Relaxed point defects in KIn2Sc3Se2S4 (C2/m)

Each is one defect in a periodic cell, named by the atoms that it adds and removes. Nearby atoms may have rearranged, and its site needn't be the most stable one. Unless it was free, the lattice is the bulk crystal's, which may come from another functional.

Sc in place of one Se atom (In8K4S16Sc13Se7, charge -3), loosely relaxed in r2SCAN+rVV10:
48
Lattice="-5.547 -5.7209 7.4729 -5.547 5.7209 7.4729 -7.6374 -5.7209 -7.3779" pbc="T T T"
S -6.453 -3.929 -4.903
Sc -8.693 -3.792 -3.672
S -10.879 -7.62 -2.541
S -10.937 -3.87 -2.27
S -7.72 -1.912 -2.25
Se -7.706 -5.852 -2.096
In -12.947 -3.746 -0.099
In -6.828 -3.605 0.039
K -9.907 -5.807 0.066
In -3.322 -2.042 0.09
In -12.988 -8.129 0.241
K -12.919 -0.027 0.151
In -9.507 -1.21 1.396
Se -2.21 0.011 2.049
Se -12.114 -5.898 2.213
S -5.579 -1.859 2.249
S -8.865 -3.951 2.328
S -12.031 -2.01 2.334
S -5.701 1.848 2.441
S -8.815 -7.652 2.639
Sc -4.44 -3.794 3.539
Sc -14.22 -1.996 3.616
Sc -14.313 -5.777 3.717
Sc -10.969 -3.855 3.743
Sc -4.409 0.046 3.661
Sc -7.708 -5.734 3.845
Sc -7.706 -2.059 3.761
Sc -11.057 -7.716 3.963
Sc -10.972 -0.127 3.978
Sc -7.625 2.02 4.197
S -13.177 -3.877 5.026
S -6.525 -3.859 5.095
Se -16.492 -5.687 5.221
S -9.857 -2.041 5.183
Se -9.9 -5.706 5.447
Se -6.515 -0.131 5.387
S -9.956 1.819 5.37
S -6.507 3.925 5.352
In -15.74 -3.526 6.812
In -8.601 -3.612 7.427
K -12.244 -5.684 7.475
In -12.482 -2.275 7.471
K -8.871 -0.153 7.5
Sc -15.05 -4.155 9.336
Se -11.178 -0.093 9.607
S -7.754 1.837 9.627
S -7.851 -1.935 9.852
Sc -9.994 -2.019 11.199

Sc in place of one Se atom (In8K4S16Sc13Se7, charge +2, atomic moments summing to 0.7 μB), relaxed in r2SCAN+rVV10:
48
Lattice="-5.547 -5.7209 7.4729 -5.547 5.7209 7.4729 -7.6374 -5.7209 -7.3779" pbc="T T T"
S -6.396 -3.975 -5.001
Sc -8.692 -3.787 -3.69
S -7.64 -1.878 -2.33
S -10.877 -7.666 -2.189
S -10.873 -3.776 -2.19
Se -7.765 -5.718 -1.947
In -9.639 -2.059 -0.568
In -3.33 -1.98 0.046
In -13.163 -7.782 0.122
In -13.152 -3.651 0.124
K -6.644 0.003 0.098
K -9.932 -5.722 0.174
In -6.624 -3.679 0.254
Sc -10.173 0.002 1.614
Se -2.221 0 2.231
Se -12.115 -5.726 2.258
S -8.793 -7.674 2.419
S -8.784 -3.762 2.4
S -5.536 -1.83 2.396
S -11.946 -1.738 2.471
Sc -14.313 -5.719 3.709
Sc -4.436 -3.713 3.703
Sc -10.923 -7.714 3.81
Sc -7.738 -5.716 3.783
Sc -10.913 -3.724 3.793
Sc -14.244 -1.932 3.786
Sc -4.4 0.003 3.789
Sc -7.706 -1.952 3.864
Sc -7.698 1.958 3.87
Sc -11.03 0.003 4.319
S -13.179 -3.842 5.126
S -6.566 -3.826 5.146
S -6.569 3.829 5.162
Se -16.527 -5.709 5.347
S -9.839 -1.967 5.342
S -9.832 1.965 5.341
Se -9.908 -5.715 5.358
Se -6.521 -0.003 5.416
In -15.174 -3.663 6.897
K -5.688 -5.713 7.415
In -8.845 -3.732 7.491
K -8.785 -0.002 7.557
In -12.209 -2.045 7.755
Se -11.113 -0.009 9.629
S -7.77 -1.942 9.786
S -7.77 1.949 9.771
S -11.077 -3.883 9.867
Sc -9.986 -2.006 11.189

Sc in place of one Se atom (In8K4S16Sc13Se7, charge +4, atomic moments summing to 0.5 μB), loosely relaxed in r2SCAN+rVV10:
48
Lattice="-5.547 -5.7209 7.4729 -5.547 5.7209 7.4729 -7.6374 -5.7209 -7.3779" pbc="T T T"
Sc -8.745 -3.779 -3.687
S -7.589 -1.92 -2.349
S -10.845 -7.672 -2.123
S -10.85 -3.775 -2.118
Se -7.694 -5.708 -2.003
In -9.411 -2.213 -0.489
In -13.186 -7.737 0.111
In -13.175 -3.702 0.113
In -3.44 -2.058 0.123
K -6.634 0.002 0.095
K -9.898 -5.728 0.176
In -6.526 -3.735 0.326
Sc -10.722 0.012 0.996
Se -12.114 -5.733 2.263
S -11.956 -1.738 2.345
Se -2.315 -0.008 2.272
S -11.964 -9.69 2.356
S -8.737 -7.626 2.401
S -8.738 -3.805 2.384
S -5.513 -1.857 2.437
Sc -10.887 -7.686 3.784
Sc -14.255 -5.721 3.768
Sc -7.7 -5.715 3.787
Sc -10.899 -3.746 3.761
Sc -4.399 -3.73 3.794
Sc -14.28 -1.938 3.789
Sc -7.635 -2.059 3.873
Sc -4.417 0 3.868
Sc -7.644 2.063 3.879
Sc -11.066 -0.002 4.143
S -13.137 -3.811 5.112
S -6.568 -3.81 5.182
S -9.826 -1.909 5.188
S -9.829 1.897 5.192
S -6.561 3.806 5.188
Se -6.604 0.005 5.344
Se -9.872 -5.705 5.356
Se -16.509 -5.7 5.646
In -14.931 -3.501 6.988
K -6.062 -5.716 7.376
K -8.796 0 7.53
In -8.962 -3.651 7.588
In -12.106 -1.99 7.825
Se -11.026 -0.015 9.707
S -7.79 1.913 9.849
S -11.065 -3.853 9.911
S -7.784 -1.901 9.854
Sc -9.935 -1.99 11.277

Sc in place of one Se atom (In8K4S16Sc13Se7, charge -2, atomic moments summing to 1.9 μB), relaxed in r2SCAN+rVV10:
48
Lattice="-5.547 -5.7209 7.4729 -5.547 5.7209 7.4729 -7.6374 -5.7209 -7.3779" pbc="T T T"
S -6.649 -3.884 -4.996
Sc -8.743 -3.79 -3.641
S -10.924 -7.69 -2.378
S -7.737 -1.869 -2.314
S -10.925 -3.892 -2.24
Se -7.746 -5.858 -2.123
In -13.004 -3.769 -0.058
In -12.963 -7.902 0.091
K -9.877 -5.823 0.072
In -3.492 -2.148 0.145
K -12.908 -0.042 0.15
In -7.304 -3.182 0.277
In -9.287 -1.019 1.334
Se -2.246 -0.075 2.031
Se -12.08 -5.824 2.231
S -12.107 -2.103 2.332
S -5.549 -1.887 2.308
S -8.722 -7.56 2.531
S -8.852 -4.045 2.484
Sc -4.435 -3.789 3.603
Sc -14.326 -5.804 3.658
Sc -14.308 -2.032 3.671
Sc -4.368 -0.023 3.708
Sc -10.983 -3.871 3.812
Sc -7.74 -2.075 3.774
Sc -11.16 -0.266 3.849
Sc -11.098 -7.693 3.927
Sc -7.656 -5.771 3.911
Sc -7.456 2.053 3.953
S -9.83 1.689 4.847
S -13.247 -3.908 5.091
Se -16.485 -5.735 5.214
S -6.521 -3.852 5.181
S -9.911 -2.029 5.21
Se -6.56 -0.11 5.314
S -6.436 3.853 5.333
Se -9.876 -5.766 5.456
In -15.27 -3.937 6.844
In -8.715 -3.704 7.395
K -8.98 -0.001 7.387
K -12.114 -5.591 7.523
In -12.337 -2.047 7.731
Sc -15.279 -4.07 9.597
S -7.772 1.833 9.646
S -7.793 -1.969 9.713
Se -11.108 -0.079 9.678
S -11.007 -3.85 9.82
Sc -9.899 -2.028 11.198

Sc in place of one K atom (In8K3S16Sc13Se8, charge +2), relaxed in r2SCAN+rVV10:
48
Lattice="-5.547 -5.7209 7.4729 -5.547 5.7209 7.4729 -7.6374 -5.7209 -7.3779" pbc="T T T"
Sc -8.79 -3.716 -3.673
S -10.955 -7.569 -2.282
S -10.958 -3.884 -2.29
S -7.64 -1.914 -2.308
Se -7.662 -5.707 -2.153
In -3.294 -2.074 -0.162
In -9.748 -2.082 -0.082
K -9.884 -5.72 0.071
K -6.575 0.004 0.058
In -6.591 -3.723 0.159
Sc -12.894 -0.004 0.785
Se -2.073 -0.017 1.9
Se -12.175 -5.731 2.221
Se -8.858 -0.01 2.193
S -12.118 -9.636 2.279
S -12.114 -1.798 2.291
S -8.828 -7.585 2.392
S -8.824 -3.843 2.387
S -5.545 -1.913 2.366
Sc -4.488 0 3.702
Sc -7.753 1.99 3.737
Sc -10.986 -7.645 3.772
Sc -14.293 -5.719 3.816
Sc -7.723 -5.721 3.792
Sc -10.999 -3.792 3.755
Sc -4.473 -3.738 3.792
Sc -14.327 -2.001 3.811
Sc -7.737 -1.991 3.751
Sc -10.959 0.002 3.85
S -13.187 -3.813 5.166
S -6.664 -3.838 5.231
S -9.933 -1.918 5.155
S -9.933 1.911 5.152
S -6.657 3.826 5.236
Se -6.591 0.012 5.322
Se -9.91 -5.706 5.355
Se -16.759 -5.702 5.823
In -5.521 -2.011 7.234
In -8.812 -3.638 7.349
In -5.499 2.012 7.252
In -15.268 -3.648 7.437
In -12.158 -1.989 7.533
K -8.84 0.004 7.529
Se -11.093 -0.014 9.717
S -11.095 -3.8 9.839
S -7.841 -1.848 9.897
S -7.845 1.863 9.896
Sc -10.012 -1.989 11.268

Sc in place of one K atom (In8K3S16Sc13Se8, charge +1, atomic moments summing to 0.7 μB), loosely relaxed in r2SCAN+rVV10:
48
Lattice="-5.547 -5.7209 7.4729 -5.547 5.7209 7.4729 -7.6374 -5.7209 -7.3779" pbc="T T T"
Sc -8.766 -3.729 -3.718
S -10.955 -7.572 -2.255
S -10.947 -3.873 -2.274
S -7.655 -1.911 -2.297
Se -7.673 -5.713 -2.142
In -9.796 -2.061 -0.086
In -3.295 -2.065 -0.133
K -9.886 -5.718 0.083
K -6.582 0 0.053
In -6.601 -3.715 0.15
Sc -12.957 -0.013 0.645
Se -2.16 -0.012 1.979
Se -12.177 -5.72 2.234
Se -8.827 -0.005 2.223
S -12.111 -9.63 2.289
S -12.122 -1.811 2.313
S -8.824 -7.587 2.408
S -8.816 -3.846 2.402
S -5.559 -1.91 2.377
Sc -4.421 0.001 3.675
Sc -11.023 -7.684 3.761
Sc -14.313 -5.721 3.839
Sc -7.733 -5.72 3.8
Sc -11.021 -3.749 3.755
Sc -4.442 -3.726 3.784
Sc -14.32 -1.991 3.774
Sc -7.734 -2.003 3.778
Sc -10.994 0 3.824
Sc -7.732 2.003 3.763
S -6.627 -3.864 5.25
S -13.194 -3.818 5.173
S -9.928 -1.898 5.176
S -9.924 1.897 5.158
Se -6.568 0.006 5.318
S -6.634 3.86 5.261
Se -9.921 -5.715 5.354
Se -16.678 -5.709 5.696
In -5.498 -2.026 7.248
In -5.473 2.032 7.251
In -15.317 -3.66 7.434
In -8.812 -3.652 7.373
In -12.169 -1.997 7.538
K -8.832 0.009 7.521
Se -11.092 -0.005 9.721
S -11.1 -3.809 9.836
S -7.84 -1.847 9.878
S -7.833 1.855 9.875
Sc -9.999 -1.999 11.258

Sc in place of one In atom (In7K4S16Sc13Se8, charge +2), loosely relaxed in r2SCAN+rVV10:
48
Lattice="-5.547 -5.7209 7.4729 -5.547 5.7209 7.4729 -7.6374 -5.7209 -7.3779" pbc="T T T"
Sc -8.791 -3.767 -3.729
S -7.661 -1.891 -2.388
S -10.923 -3.815 -2.234
Se -7.62 -5.702 -2.13
S -11.01 -7.587 -2.04
In -9.762 -2.018 -0.275
In -3.317 -2.015 -0.239
K -6.594 -0.03 0.048
K -9.707 -5.584 0.128
K -13.172 -0.137 0.115
In -13.228 -3.653 0.359
In -6.589 -3.638 0.35
Se -12.323 -6.027 1.779
S -12.149 -9.567 2.235
Se -2.275 -0.079 2.2
Se -8.787 -0.024 2.287
S -8.818 -7.604 2.37
S -12.097 -1.927 2.421
S -8.757 -3.797 2.486
S -5.544 -1.899 2.471
Sc -11.049 -7.732 3.692
Sc -14.346 -5.767 3.7
Sc -11.02 0.031 3.749
Sc -7.758 -5.759 3.825
Sc -4.398 -3.776 3.777
Sc -10.934 -3.674 3.826
Sc -14.223 -1.992 3.834
Sc -4.408 0.039 3.762
Sc -7.757 2.017 3.776
Sc -7.703 -1.958 3.873
S -13.155 -3.909 5.109
S -9.941 1.912 5.135
S -9.929 -1.872 5.221
S -6.665 3.832 5.183
Se -9.977 -5.75 5.264
Se -16.442 -5.736 5.392
S -6.497 -3.668 5.473
Se -6.543 -0.027 5.521
Sc -5.316 -1.884 6.859
In -12.14 -2.058 7.218
K -8.951 0.054 7.533
In -15.37 -3.785 7.83
In -8.978 -3.761 7.795
S -7.878 -1.951 9.73
Se -11.139 0.042 9.756
S -7.807 1.941 9.837
S -11.105 -3.856 9.903
Sc -9.981 -1.981 11.25

Sc in place of one In atom (In7K4S16Sc13Se8, charge +1, atomic moments summing to 0.7 μB), loosely relaxed in r2SCAN+rVV10:
48
Lattice="-5.547 -5.7209 7.4729 -5.547 5.7209 7.4729 -7.6374 -5.7209 -7.3779" pbc="T T T"
Sc -8.781 -3.753 -3.772
S -7.662 -1.903 -2.403
S -10.9 -3.804 -2.266
Se -7.624 -5.665 -2.172
S -10.975 -7.611 -2.061
In -9.764 -2.041 -0.32
In -3.338 -2.038 -0.257
K -6.587 -0.046 0.042
K -9.719 -5.613 0.093
K -13.175 -0.159 0.096
In -13.265 -3.644 0.374
In -6.58 -3.628 0.447
Se -12.205 -5.843 1.959
S -12.164 -9.467 2.12
Se -2.305 -0.077 2.183
Se -8.774 -0.035 2.289
S -8.796 -7.596 2.388
S -12.152 -1.914 2.396
S -8.738 -3.809 2.484
S -5.565 -1.888 2.507
Sc -11.017 -7.697 3.702
Sc -14.33 -5.737 3.703
Sc -11.004 -3.737 3.728
Sc -11.047 0.007 3.696
Sc -4.423 0.009 3.826
Sc -7.737 2.007 3.789
Sc -7.693 -5.705 3.871
Sc -4.437 -3.73 3.873
Sc -14.313 -1.999 3.861
Sc -7.713 -1.977 3.93
S -13.175 -3.899 5.126
S -9.951 1.89 5.097
S -9.983 -1.887 5.165
S -6.634 3.817 5.185
Se -9.967 -5.742 5.276
Se -16.441 -5.745 5.38
S -6.549 -3.752 5.447
Se -6.533 -0.068 5.57
Sc -5.309 -1.997 7.079
In -12.132 -2.045 7.172
K -8.989 0.051 7.488
In -8.968 -3.752 7.764
In -15.284 -3.733 7.839
S -7.815 -1.921 9.657
Se -11.116 0.022 9.741
S -7.83 1.923 9.826
S -11.095 -3.876 9.903
Sc -9.976 -1.982 11.214

In in place of one S atom (In9K4S15Sc12Se8, charge +1), relaxed in r2SCAN+rVV10:
48
Lattice="-5.547 -5.7209 7.4729 -5.547 5.7209 7.4729 -7.6374 -5.7209 -7.3779" pbc="T T T"
S -6.635 -3.835 -4.907
Sc -8.804 -3.729 -3.56
S -10.866 -7.593 -2.411
S -10.961 -3.792 -2.174
S -7.68 -1.864 -2.158
Se -7.583 -5.819 -2.039
In -10.561 -9.078 -0.241
K -9.942 -5.668 -0.016
In -9.87 -1.897 0.027
In -6.591 -3.763 0.094
In -3.322 -1.929 0.078
In -13.153 -3.744 0.194
Se -12.109 -5.864 2.211
Se -2.272 0.099 2.171
S -8.765 -3.881 2.304
S -12.061 -1.864 2.324
S -5.495 -1.842 2.287
Se -8.787 0.224 2.28
S -5.669 1.926 2.548
Sc -4.394 -3.74 3.618
Sc -10.95 -3.764 3.67
Sc -14.233 -1.957 3.717
Sc -7.655 -1.971 3.661
Sc -14.278 -5.71 3.823
Sc -7.659 -5.652 3.82
Sc -10.993 0.024 3.796
Sc -4.423 0.044 3.758
Sc -11.127 -7.737 3.95
Sc -7.631 1.821 4.203
S -6.527 -3.816 5.044
S -9.81 -1.895 5.002
S -13.107 -3.799 5.108
Se -9.864 -5.702 5.301
S -9.931 1.896 5.299
S -6.629 3.877 5.272
Se -16.438 -5.592 5.457
Se -6.497 -0.19 5.486
In -11.931 -2.223 7.109
In -8.887 -3.481 7.431
K -5.583 -5.689 7.493
K -12.127 -5.636 7.526
K -8.879 -0.061 7.528
In -5.811 -2.298 7.621
In -14.02 -2.584 9.126
Se -11.126 -0.081 9.654
S -7.721 1.872 9.726
S -7.836 -1.861 9.951
Sc -10.026 -1.964 11.305

In in place of one S atom (In9K4S15Sc12Se8, charge +3), relaxed in r2SCAN+rVV10:
48
Lattice="-5.547 -5.7209 7.4729 -5.547 5.7209 7.4729 -7.6374 -5.7209 -7.3779" pbc="T T T"
K -7.608 -5.691 -7.336
Sc -8.817 -3.716 -3.661
S -10.905 -7.625 -2.295
S -10.969 -3.794 -2.253
S -7.752 -1.87 -2.212
Se -7.662 -5.709 -2.111
K -9.956 -5.627 -0.002
In -3.329 -1.989 0.015
In -9.899 -1.965 0.106
K -6.577 0.006 0.06
In -13.16 -3.674 0.162
In -6.612 -3.69 0.204
In -13.213 -7.797 0.373
Se -2.287 0.037 2.159
Se -12.094 -5.784 2.251
Se -8.779 0.111 2.323
S -12.115 -9.511 2.444
S -8.788 -3.818 2.408
S -12.078 -1.875 2.39
S -5.554 -1.87 2.379
Sc -10.973 -3.764 3.729
Sc -4.435 -3.737 3.684
Sc -14.291 -1.954 3.705
Sc -14.332 -5.736 3.75
Sc -7.683 -1.967 3.799
Sc -4.439 0.025 3.769
Sc -11.015 0.06 3.782
Sc -7.641 -5.594 3.892
Sc -11.205 -7.714 3.961
Sc -7.616 1.767 4.166
S -13.202 -3.818 5.169
S -6.576 -3.799 5.206
S -9.969 -1.893 5.224
S -9.924 1.929 5.232
S -6.636 3.855 5.225
Se -9.89 -5.748 5.282
Se -16.47 -5.669 5.411
Se -6.506 -0.136 5.509
In -15.421 -3.64 6.884
In -12.052 -1.964 6.872
In -8.853 -3.744 7.534
K -8.884 -0.009 7.531
In -13.839 -2.536 9.134
Se -11.168 -0.056 9.655
S -7.776 1.887 9.749
S -7.825 -1.886 9.795
S -11.214 -3.811 9.908
Sc -10.051 -2.002 11.226

In in place of one S atom (In9K4S15Sc12Se8, charge -1, atomic moments summing to 1.2 μB), relaxed in r2SCAN+rVV10:
48
Lattice="-5.547 -5.7209 7.4729 -5.547 5.7209 7.4729 -7.6374 -5.7209 -7.3779" pbc="T T T"
S -6.628 -3.857 -4.961
Sc -8.764 -3.742 -3.598
S -10.897 -7.638 -2.266
S -10.953 -3.793 -2.239
S -7.682 -1.878 -2.179
Se -7.594 -5.772 -2.032
K -10.017 -5.55 -0.051
In -6.571 -3.755 0.043
In -3.305 -1.959 0.064
In -9.9 -1.918 0.108
In -13.214 -3.69 0.189
In -8.75 -7.737 1.932
Se -12.139 -5.758 2.233
Se -8.827 0.021 2.207
Se -2.223 0.006 2.198
S -8.812 -3.842 2.32
S -5.476 -1.871 2.317
S -12.105 -1.882 2.388
S -5.507 1.82 2.447
Sc -4.4 -3.754 3.691
Sc -7.674 -1.983 3.693
Sc -14.287 -5.72 3.84
Sc -7.665 -5.663 3.796
Sc -10.981 -3.741 3.76
Sc -14.276 -1.975 3.82
Sc -10.986 -0.001 3.807
Sc -4.387 -0.005 3.779
Sc -11.064 -7.733 3.87
Sc -7.623 1.859 3.904
S -6.541 -3.798 5.104
S -9.807 -1.893 5.068
S -13.163 -3.816 5.207
S -9.887 1.883 5.221
S -6.608 3.835 5.162
Se -16.486 -5.712 5.373
Se -9.869 -5.694 5.355
Se -6.531 -0.097 5.43
In -15.767 -3.533 7.443
In -9.063 -3.513 7.41
K -12.144 -5.666 7.53
K -5.572 -5.689 7.461
In -12.076 -2.136 7.532
K -8.871 -0.029 7.491
In -5.686 -2.171 7.561
Se -11.065 -0.007 9.659
S -7.768 -1.886 9.847
S -7.728 1.89 9.771
Sc -9.972 -1.985 11.226

In in place of one S atom (In9K4S15Sc12Se8, charge -3), relaxed in r2SCAN+rVV10:
48
Lattice="-5.547 -5.7209 7.4729 -5.547 5.7209 7.4729 -7.6374 -5.7209 -7.3779" pbc="T T T"
S -6.636 -3.877 -4.953
Sc -8.757 -3.732 -3.614
S -10.958 -3.803 -2.266
S -10.908 -7.641 -2.245
S -7.693 -1.875 -2.183
Se -7.615 -5.746 -2.045
K -10.017 -5.525 -0.043
In -6.568 -3.755 -0.008
In -3.309 -1.955 0.021
In -13.197 -3.66 0.128
In -9.938 -1.841 0.095
In -8.817 -7.621 2.018
Se -12.176 -5.697 2.212
Se -8.806 -0.098 2.228
Se -2.215 -0.017 2.192
S -8.826 -3.792 2.319
S -5.484 -1.873 2.319
S -12.121 -1.865 2.408
S -5.483 1.782 2.417
Sc -7.67 -5.693 3.738
Sc -4.387 -3.756 3.697
Sc -11.016 -7.716 3.796
Sc -14.287 -5.724 3.82
Sc -10.997 -3.742 3.756
Sc -14.297 -1.993 3.847
Sc -7.666 -2.015 3.753
Sc -10.988 -0.014 3.837
Sc -4.379 -0.037 3.773
Sc -7.651 1.898 3.795
S -6.531 -3.818 5.122
S -9.819 -1.9 5.103
S -6.576 3.821 5.138
S -13.166 -3.828 5.186
S -9.881 1.867 5.21
Se -16.511 -5.745 5.283
Se -9.87 -5.691 5.354
Se -6.525 -0.069 5.427
K -5.56 -5.687 7.438
In -9.128 -3.516 7.449
In -5.495 -2.156 7.353
K -12.178 -5.643 7.503
K -8.839 -0.041 7.484
In -12.134 -2.091 7.759
In -15.768 -3.709 7.918
Se -11.029 0.028 9.638
S -7.751 -1.907 9.798
S -7.739 1.915 9.759
Sc -9.948 -1.977 11.196

In in place of one S atom (In9K4S15Sc12Se8, charge +2, atomic moments summing to 0.6 μB), relaxed in r2SCAN+rVV10:
48
Lattice="-5.547 -5.7209 7.4729 -5.547 5.7209 7.4729 -7.6374 -5.7209 -7.3779" pbc="T T T"
Sc -8.806 -3.73 -3.642
S -10.913 -7.628 -2.296
S -10.963 -3.797 -2.245
S -7.738 -1.875 -2.203
Se -7.641 -5.741 -2.106
K -9.972 -5.616 -0.022
In -3.328 -1.985 0.016
K -13.162 -11.403 0.124
In -13.166 -3.691 0.134
In -9.897 -1.944 0.143
In -6.625 -3.712 0.198
In -13.221 -7.812 0.356
Se -2.28 0.041 2.159
Se -12.095 -5.794 2.25
Se -8.793 0.084 2.293
S -8.8 -3.837 2.377
S -12.096 -1.884 2.372
S -5.54 -1.872 2.354
S -12.12 -9.521 2.456
Sc -10.972 -3.75 3.722
Sc -4.436 -3.739 3.684
Sc -14.296 -1.961 3.724
Sc -14.329 -5.736 3.766
Sc -7.686 -1.968 3.772
Sc -10.997 0.033 3.767
Sc -4.44 0.028 3.762
Sc -7.653 -5.607 3.868
Sc -11.188 -7.722 3.961
Sc -7.645 1.787 4.134
S -13.205 -3.814 5.179
S -6.578 -3.813 5.18
S -9.927 -1.894 5.153
S -9.935 1.909 5.246
S -6.632 3.85 5.227
Se -9.893 -5.74 5.287
Se -16.47 -5.671 5.402
Se -6.512 -0.15 5.483
In -15.432 -3.609 6.971
In -12.009 -1.988 6.978
K -12.128 -5.687 7.538
In -8.872 -3.703 7.511
K -8.883 -0.027 7.519
In -13.888 -2.356 9.208
Se -11.151 -0.058 9.659
S -7.772 1.878 9.746
S -7.816 -1.894 9.806
S -11.191 -3.818 9.921
Sc -10.038 -2.005 11.236

In in place of one S atom (In9K4S15Sc12Se8, charge -2, atomic moments summing to 0.6 μB), relaxed in r2SCAN+rVV10:
48
Lattice="-5.547 -5.7209 7.4729 -5.547 5.7209 7.4729 -7.6374 -5.7209 -7.3779" pbc="T T T"
S -6.641 -3.873 -4.95
Sc -8.769 -3.739 -3.616
S -10.967 -3.803 -2.264
S -10.918 -7.627 -2.249
S -7.694 -1.883 -2.186
Se -7.609 -5.756 -2.037
K -10.012 -5.555 -0.061
In -6.566 -3.751 0.013
In -3.307 -1.959 0.048
In -13.201 -3.678 0.14
In -9.933 -1.894 0.072
In -8.775 -7.624 2.005
Se -12.133 -5.746 2.23
Se -8.84 -0.034 2.202
Se -2.22 -0.014 2.186
S -8.81 -3.83 2.317
S -5.484 -1.87 2.31
S -12.118 -1.879 2.406
S -5.516 1.813 2.409
Sc -4.379 -3.744 3.703
Sc -7.676 -1.99 3.706
Sc -11.04 -7.734 3.845
Sc -14.293 -5.724 3.824
Sc -7.647 -5.661 3.794
Sc -10.99 -3.749 3.768
Sc -14.295 -1.993 3.848
Sc -10.999 -0.021 3.831
Sc -4.384 -0.021 3.757
Sc -7.665 1.893 3.822
S -6.532 -3.777 5.123
S -9.807 -1.9 5.082
S -6.592 3.83 5.141
S -13.16 -3.83 5.191
S -9.888 1.869 5.213
Se -16.501 -5.744 5.31
Se -9.865 -5.693 5.371
Se -6.536 -0.055 5.402
K -5.565 -5.689 7.446
In -9.088 -3.529 7.448
In -5.537 -2.141 7.356
K -12.17 -5.655 7.504
K -8.846 -0.038 7.486
In -12.096 -2.075 7.676
In -15.785 -3.717 7.883
Se -11.031 0.037 9.657
S -7.755 -1.905 9.809
S -7.723 1.901 9.766
Sc -9.951 -1.971 11.195

In in place of one Se atom (In9K4S16Sc12Se7, charge +1, atomic moments summing to 1.1 μB), relaxed in r2SCAN+rVV10:
48
Lattice="-5.547 -5.7209 7.4729 -5.547 5.7209 7.4729 -7.6374 -5.7209 -7.3779" pbc="T T T"
Sc -8.763 -3.741 -3.721
S -10.945 -7.621 -2.267
S -10.969 -3.817 -2.291
S -7.701 -1.854 -2.301
Se -7.756 -5.683 -2.024
In -9.722 -2.051 -0.505
In -3.309 -1.992 0.023
K -9.944 -5.746 0.107
In -13.096 -3.674 0.091
K -13.094 -0.009 0.148
In -13.141 -7.759 0.188
In -6.707 -3.663 0.279
In -9.215 -0.336 1.811
Se -2.257 0.003 2.139
Se -12.131 -5.703 2.248
S -8.828 -7.641 2.419
S -8.822 -3.831 2.425
S -5.578 -1.884 2.369
S -12.121 -9.546 2.452
S -12.014 -1.797 2.458
Sc -14.322 -5.687 3.738
Sc -4.427 -3.717 3.71
Sc -4.449 -0.018 3.718
Sc -11.005 -7.7 3.794
Sc -7.731 -5.719 3.785
Sc -10.996 -3.704 3.816
Sc -14.31 -1.945 3.799
Sc -7.691 -2.058 3.897
Sc -7.708 2.06 3.887
Sc -11.138 0.053 4.036
S -6.562 -3.881 5.205
S -13.232 -3.825 5.181
S -9.901 1.919 5.228
S -6.583 3.844 5.209
Se -16.504 -5.725 5.332
Se -9.89 -5.712 5.342
S -9.903 -1.879 5.254
Se -6.602 0.007 5.331
In -15.32 -3.764 7.274
In -8.798 -3.698 7.404
K -12.056 -5.714 7.469
K -8.839 0.031 7.499
In -12.23 -2.018 7.638
Se -11.123 0.001 9.626
S -11.186 -3.859 9.824
S -7.809 -1.889 9.762
S -7.78 1.943 9.754
Sc -10 -2.002 11.149

In in place of one Se atom (In9K4S16Sc12Se7, charge +3), loosely relaxed in r2SCAN+rVV10:
48
Lattice="-5.547 -5.7209 7.4729 -5.547 5.7209 7.4729 -7.6374 -5.7209 -7.3779" pbc="T T T"
S -6.451 -3.948 -4.992
Sc -8.746 -3.769 -3.688
S -7.677 -1.883 -2.293
S -10.89 -7.696 -2.179
S -10.897 -3.752 -2.173
Se -7.759 -5.711 -1.942
In -9.738 -1.983 -0.539
In -3.319 -1.98 0.02
K -13.154 0.004 0.139
In -13.164 -7.759 0.206
K -9.94 -5.724 0.181
In -13.149 -3.674 0.226
In -6.595 -3.672 0.208
In -9.608 0.128 1.669
Se -2.263 -0.009 2.209
Se -12.12 -5.736 2.264
S -8.793 -7.7 2.413
S -8.795 -3.745 2.401
S -5.578 -1.838 2.418
S -11.998 -1.775 2.476
Sc -14.301 -5.725 3.712
Sc -4.44 -3.74 3.673
Sc -10.947 -7.726 3.815
Sc -7.737 -5.719 3.758
Sc -10.953 -3.716 3.791
Sc -14.272 -1.952 3.775
Sc -4.425 0.003 3.806
Sc -7.648 -2.076 3.933
Sc -7.654 2.076 3.951
Sc -11.164 -0.014 4.186
S -6.565 -3.87 5.203
S -13.228 -3.846 5.17
S -9.861 -1.911 5.249
S -6.56 3.87 5.209
Se -16.515 -5.71 5.298
Se -9.885 -5.709 5.332
S -9.871 1.886 5.253
Se -6.578 0 5.373
In -15.268 -3.731 6.868
K -12.108 -5.714 7.515
In -8.836 -3.743 7.475
K -8.822 -0.006 7.52
In -12.176 -2.053 7.709
Se -11.117 -0.015 9.614
S -7.771 -1.937 9.766
S -7.779 1.942 9.761
S -11.136 -3.877 9.903
Sc -9.973 -1.986 11.158
